Relaxed structures: Pbam Pb3O4(100) on Ia-3 Sc2O3(100)

3 cells of Pb3O4(100) on 1 of Sc2O3(100), with [010] along [001]; the film is strained by −0.4% and −4.6% in the plane and +1.5% along its normal. The learned potential PET-MAD placed the film on the substrate, for up to three pairs of terminations. DFT then relaxed up to 6 Å on each side of the interface, with the rest of the substrate held and the rest of the film rigid, and the same atoms of each slab alone.

The strained slab of Pbam Pb3O4(100) alone (84 O and 63 Pb atoms), relaxed in r2SCAN+rVV10:
147
Lattice="9.8413 0 0 0 9.8413 0 0 0 38.4" pbc="T T F"
Pb 4.483 9.335 7.043
O 6.446 9.336 8.192
O 4.097 1.1 8.498
O 4.098 7.728 8.498
O 6.855 2.776 8.565
O 6.856 6.053 8.564
O 3.856 4.416 8.761
Pb 5.82 4.415 9.53
Pb 5.947 1.108 9.601
Pb 8.936 2.815 9.55
Pb 8.938 6.012 9.55
Pb 5.949 7.72 9.601
Pb 2.881 2.56 9.692
Pb 2.881 6.271 9.693
Pb 9.341 9.335 9.782
O 7.967 1.064 10.521
O 7.968 7.764 10.521
O 4.97 2.712 10.741
O 7.78 4.414 10.676
O 4.971 6.118 10.741
O 5.453 9.335 10.928
O 0.073 2.764 11.905
O 0.074 6.069 11.905
O 0.126 9.337 11.907
O 2.872 1.177 12.005
O 2.878 4.416 12.007
O 2.873 7.655 12.006
Pb 4.108 9.336 12.893
Pb 7.731 2.78 13.011
Pb 0.99 4.417 13.02
Pb 7.732 6.058 13.011
Pb 1.004 1.144 13.075
Pb 4.099 2.778 13.11
Pb 4.099 6.053 13.11
Pb 1.004 7.689 13.075
Pb 7.68 9.34 13.058
O 8.928 1.139 14.086
O 8.928 4.419 14.086
O 8.928 7.699 14.086
O 1.879 2.776 14.189
O 1.879 6.056 14.189
O 1.879 9.337 14.189
O 6.795 2.775 15.357
O 6.795 6.056 15.357
O 6.795 9.336 15.357
O 4.005 1.136 15.463
O 4.005 4.417 15.463
O 4.005 7.697 15.463
Pb 5.908 1.134 16.5
Pb 2.797 2.778 16.548
Pb 9.021 2.768 16.463
Pb 5.908 4.415 16.5
Pb 9.021 6.049 16.463
Pb 2.797 6.059 16.548
Pb 5.908 7.695 16.5
Pb 2.797 9.339 16.548
Pb 9.021 9.329 16.463
O 7.808 1.131 17.541
O 7.808 4.411 17.541
O 7.808 7.692 17.541
O 5.017 2.773 17.645
O 5.017 6.054 17.645
O 5.017 9.334 17.645
O 0.102 2.775 18.814
O 0.102 6.055 18.814
O 0.102 9.336 18.814
O 2.889 1.133 18.916
O 2.889 4.413 18.916
O 2.889 7.694 18.916
Pb 7.717 2.781 19.915
Pb 7.717 6.062 19.915
Pb 7.717 9.342 19.915
Pb 0.987 1.135 19.959
Pb 4.1 2.771 19.996
Pb 0.987 4.415 19.959
Pb 4.1 6.052 19.996
Pb 0.987 7.696 19.959
Pb 4.1 9.332 19.996
O 8.928 1.139 20.998
O 8.928 4.419 20.998
O 8.928 7.699 20.998
O 1.879 2.776 21.1
O 1.879 6.056 21.1
O 1.879 9.337 21.1
O 6.795 2.775 22.269
O 6.795 6.056 22.269
O 6.795 9.336 22.269
O 4.005 1.136 22.375
O 4.005 4.417 22.375
O 4.005 7.697 22.375
Pb 5.908 1.134 23.411
Pb 9.021 2.768 23.375
Pb 5.908 4.415 23.411
Pb 9.021 6.049 23.375
Pb 5.908 7.695 23.411
Pb 9.021 9.329 23.375
Pb 2.797 2.778 23.46
Pb 2.797 6.059 23.46
Pb 2.797 9.339 23.46
O 7.808 1.131 24.453
O 7.808 4.411 24.453
O 7.808 7.692 24.453
O 5.017 2.773 24.556
O 5.017 6.054 24.556
O 5.017 9.334 24.556
O 0.102 2.775 25.725
O 0.102 6.055 25.725
O 0.102 9.336 25.725
O 2.889 1.133 25.827
O 2.889 4.413 25.827
O 2.889 7.694 25.827
Pb 0.989 1.135 26.86
Pb 4.121 2.773 26.877
Pb 7.701 2.78 26.867
Pb 0.989 4.416 26.86
Pb 4.121 6.054 26.877
Pb 7.701 6.06 26.867
Pb 0.989 7.696 26.86
Pb 4.121 9.334 26.877
Pb 7.701 9.341 26.867
O 8.936 1.137 27.913
O 8.936 4.417 27.913
O 8.936 7.698 27.913
O 1.885 2.776 28.007
O 1.885 6.056 28.007
O 1.885 9.337 28.007
O 3.987 1.137 29.219
O 6.827 2.774 29.21
O 3.987 4.417 29.219
O 6.827 6.054 29.21
O 3.987 7.697 29.219
O 6.827 9.335 29.21
Pb 2.833 2.778 30.251
Pb 8.918 2.771 30.278
Pb 2.833 6.059 30.251
Pb 8.918 6.052 30.278
Pb 2.833 9.339 30.251
Pb 8.918 9.332 30.278
Pb 5.898 1.135 30.422
Pb 5.898 4.415 30.422
Pb 5.898 7.695 30.422
O 7.833 1.132 31.324
O 7.833 4.412 31.324
O 7.833 7.693 31.324
O 4.903 2.775 31.373
O 4.903 6.056 31.373
O 4.903 9.336 31.373

The interface (180 O, 63 Pb and 64 Sc atoms), relaxed in r2SCAN+rVV10:
307
Lattice="9.8413 0 0 0 9.8413 0 0 0 60.48" pbc="T T F"
O 6.272 3.726 7.632
O 8.486 6.121 7.63
Sc 7.379 4.925 8.747
Sc 5.436 2.523 8.79
Sc 9.33 7.316 8.794
Sc 2.461 0.001 9.2
O 3.631 1.706 9.479
O 1.294 8.139 9.477
O 6.395 1.089 9.78
O 8.736 3.509 9.786
O 6.023 6.335 9.785
O 8.369 8.752 9.781
O 1.22 0.989 10.286
O 6.046 3.674 10.302
O 8.712 6.167 10.302
O 3.703 8.853 10.287
Sc 7.507 2.391 10.953
Sc 7.256 7.45 10.954
Sc 5.036 0.363 11.058
Sc 9.727 9.479 11.059
Sc 2.496 2.328 11.152
Sc 9.573 4.614 11.173
Sc 5.191 5.227 11.174
Sc 2.428 7.515 11.154
O 8.817 1.152 12.037
O 3.816 3.744 11.979
O 1.106 6.099 11.978
O 5.946 8.691 12.037
O 1.144 3.413 12.288
O 3.778 6.429 12.288
O 3.425 1.072 12.359
O 8.262 3.804 12.44
O 6.502 6.04 12.439
O 1.496 8.77 12.359
O 6.117 1.499 12.488
O 8.647 8.345 12.487
Sc 2.46 4.919 13.105
Sc 7.38 0 13.191
Sc 9.483 2.446 13.522
Sc 4.604 2.463 13.516
Sc 0.318 7.379 13.516
Sc 5.28 7.397 13.521
Sc 2.46 0 13.891
Sc 7.38 4.921 13.923
O 1.17 1.522 14.581
O 6.091 3.399 14.581
O 8.671 6.442 14.581
O 3.75 8.32 14.581
O 8.32 1.066 14.686
O 3.399 3.855 14.686
O 1.522 5.987 14.686
O 6.442 8.775 14.686
O 3.855 1.17 15.037
O 8.775 3.75 15.037
O 5.987 6.091 15.037
O 1.066 8.671 15.037
Sc 0 0.351 15.976
Sc 2.46 2.46 15.976
Sc 7.381 2.46 15.976
Sc 4.921 4.57 15.976
Sc 0 5.272 15.976
Sc 2.46 7.381 15.976
Sc 7.381 7.381 15.976
Sc 4.921 9.49 15.976
O 5.987 1.17 16.914
O 1.066 3.75 16.914
O 3.855 6.091 16.914
O 8.775 8.671 16.914
O 1.522 1.066 17.266
O 6.442 3.855 17.266
O 8.32 5.987 17.266
O 3.399 8.775 17.266
O 8.671 1.522 17.37
O 3.75 3.399 17.37
O 1.17 6.442 17.37
O 6.091 8.32 17.37
Sc 7.381 0 18.085
Sc 2.46 4.921 18.085
Sc 0.351 2.46 18.436
Sc 5.272 2.46 18.436
Sc 4.57 7.381 18.436
Sc 9.49 7.381 18.436
Sc 2.46 0 18.787
Sc 7.381 4.921 18.787
O 3.75 1.522 19.502
O 8.671 3.399 19.502
O 6.091 6.442 19.502
O 1.17 8.32 19.502
O 6.442 1.066 19.606
O 1.522 3.855 19.606
O 3.399 5.987 19.606
O 8.32 8.775 19.606
O 1.066 1.17 19.957
O 5.987 3.75 19.957
O 8.775 6.091 19.957
O 3.855 8.671 19.957
Sc 4.921 0.351 20.896
Sc 2.46 2.46 20.896
Sc 7.381 2.46 20.896
Sc 0 4.57 20.896
Sc 4.921 5.272 20.896
Sc 2.46 7.381 20.896
Sc 7.381 7.381 20.896
Sc 0 9.49 20.896
O 8.775 1.17 21.835
O 3.855 3.75 21.835
O 1.066 6.091 21.835
O 5.987 8.671 21.835
O 3.399 1.066 22.186
O 8.32 3.855 22.186
O 6.442 5.987 22.186
O 1.522 8.775 22.186
O 6.091 1.522 22.291
O 1.17 3.399 22.291
O 3.75 6.442 22.291
O 8.671 8.32 22.291
Sc 2.464 4.918 22.939
Sc 7.382 0 22.969
Sc 4.565 2.449 23.361
Sc 9.52 2.45 23.366
Sc 0.349 7.404 23.355
Sc 5.253 7.386 23.366
Sc 2.447 0.02 23.699
Sc 7.382 4.929 23.778
O 1.179 1.51 24.412
O 3.344 3.828 24.441
O 1.572 6.015 24.431
O 3.733 8.346 24.377
O 8.342 1.019 24.507
O 6.44 8.795 24.509
O 6.063 3.433 24.567
O 8.698 6.444 24.606
O 3.887 1.165 24.837
O 1.003 8.688 24.839
O 8.746 3.738 24.877
O 6.041 6.128 24.914
Sc 0.235 5.198 25.645
Sc 7.388 2.259 25.731
Sc 4.684 4.637 25.686
Sc 2.407 7.479 25.834
Sc 7.35 7.594 25.779
Sc 0.035 0.333 25.886
Sc 2.553 2.386 25.903
Sc 4.863 9.507 25.857
O 6.129 1.02 26.648
O 1.126 3.707 26.617
O 3.775 6.171 26.587
O 8.701 8.748 26.897
O 3.394 8.781 27.049
O 1.473 1.078 27.073
O 3.819 3.522 27.079
O 1.065 6.404 27.065
O 8.63 1.677 27.229
O 6.085 8.2 27.266
Sc 2.483 4.936 27.854
Sc 7.29 0.083 28.017
Sc 0.494 2.359 28.164
Sc 4.361 7.524 28.201
Pb 9.659 7.397 28.903
O 3.435 6.047 29.207
O 1.419 3.85 29.26
O 7.926 8.744 29.742
O 6.496 1.226 29.767
O 3.146 1.382 29.94
O 9.691 1.455 29.899
O 1.453 8.45 29.919
O 4.775 8.293 30.107
Pb 3.145 3.527 30.821
Pb 4.781 0.429 30.972
Pb 1.495 0.483 31.024
Pb 8.099 0.548 31.144
Pb 6.356 3.571 31.146
Pb 9.674 3.815 31.208
Pb 2.886 7.154 31.22
Pb 6.624 7.331 31.278
O 1.472 2.521 32.01
O 8.006 2.428 32.144
O 4.952 2.211 32.168
O 6.452 9.372 32.18
O 3.124 9.453 32.183
O 9.725 9.673 32.286
O 6.43 4.524 33.328
O 3.14 4.532 33.382
O 9.725 4.534 33.418
O 4.84 7.292 33.44
O 1.512 7.335 33.537
O 8.009 7.291 33.457
Pb 3.144 2.358 34.381
Pb 9.685 8.531 34.416
Pb 6.428 2.264 34.5
Pb 9.724 2.288 34.522
Pb 4.783 5.412 34.502
Pb 8.073 5.416 34.532
Pb 3.163 8.54 34.536
Pb 1.516 5.433 34.556
Pb 6.421 8.504 34.657
O 1.512 3.522 35.554
O 4.793 3.522 35.554
O 8.073 3.522 35.554
O 3.15 6.314 35.656
O 6.43 6.314 35.656
O 9.711 6.314 35.656
O 3.149 1.389 36.825
O 6.43 1.389 36.825
O 9.71 1.389 36.825
O 1.51 8.44 36.931
O 4.79 8.44 36.931
O 8.071 8.44 36.931
Pb 3.142 3.615 37.931
Pb 6.423 3.615 37.931
Pb 9.703 3.615 37.931
Pb 1.508 0.502 37.967
Pb 4.788 0.502 37.967
Pb 8.069 0.502 37.967
Pb 3.152 7.232 38.016
Pb 6.432 7.232 38.016
Pb 9.713 7.232 38.016
O 1.504 2.402 39.009
O 4.785 2.402 39.009
O 8.065 2.402 39.009
O 3.147 9.452 39.112
O 6.428 9.452 39.112
O 9.708 9.452 39.112
O 3.148 4.538 40.281
O 6.429 4.538 40.281
O 9.709 4.538 40.281
O 1.506 7.325 40.383
O 4.787 7.325 40.383
O 8.067 7.325 40.383
Pb 3.155 2.311 41.382
Pb 6.435 2.311 41.382
Pb 9.716 2.311 41.382
Pb 1.509 5.423 41.427
Pb 4.789 5.423 41.427
Pb 8.07 5.423 41.427
Pb 3.145 8.535 41.464
Pb 6.425 8.535 41.464
Pb 9.706 8.535 41.464
O 1.512 3.522 42.465
O 4.793 3.522 42.465
O 8.073 3.522 42.465
O 3.15 6.314 42.568
O 6.43 6.314 42.568
O 9.711 6.314 42.568
O 3.149 1.389 43.736
O 6.43 1.389 43.736
O 9.71 1.389 43.736
O 1.51 8.44 43.842
O 4.79 8.44 43.842
O 8.071 8.44 43.842
Pb 3.142 3.615 44.842
Pb 6.423 3.615 44.842
Pb 9.703 3.615 44.842
Pb 1.508 0.502 44.879
Pb 4.788 0.502 44.879
Pb 8.069 0.502 44.879
Pb 3.152 7.232 44.927
Pb 6.432 7.232 44.927
Pb 9.713 7.232 44.927
O 1.504 2.402 45.92
O 4.785 2.402 45.92
O 8.065 2.402 45.92
O 3.147 9.452 46.023
O 6.428 9.452 46.023
O 9.708 9.452 46.023
O 3.148 4.538 47.192
O 6.429 4.538 47.192
O 9.709 4.538 47.192
O 1.506 7.325 47.295
O 4.787 7.325 47.295
O 8.067 7.325 47.295
Pb 3.154 2.295 48.334
Pb 6.434 2.295 48.334
Pb 9.714 2.295 48.334
Pb 1.509 5.424 48.327
Pb 4.79 5.424 48.327
Pb 8.07 5.424 48.327
Pb 3.147 8.556 48.345
Pb 6.428 8.556 48.345
Pb 9.708 8.556 48.345
O 1.511 3.53 49.38
O 4.791 3.53 49.38
O 8.072 3.53 49.38
O 3.15 6.32 49.474
O 6.43 6.32 49.474
O 9.71 6.32 49.474
O 3.148 1.421 50.677
O 6.428 1.421 50.677
O 9.709 1.421 50.677
O 1.51 8.423 50.687
O 4.791 8.423 50.687
O 8.071 8.423 50.687
Pb 3.145 3.512 51.746
Pb 6.426 3.512 51.746
Pb 9.706 3.512 51.746
Pb 3.152 7.268 51.719
Pb 6.433 7.268 51.719
Pb 9.713 7.268 51.719
Pb 1.508 0.492 51.889
Pb 4.789 0.492 51.889
Pb 8.069 0.492 51.889
O 1.506 2.427 52.792
O 4.786 2.427 52.792
O 8.067 2.427 52.792
O 3.149 9.338 52.841
O 6.429 9.338 52.841
O 9.71 9.338 52.841
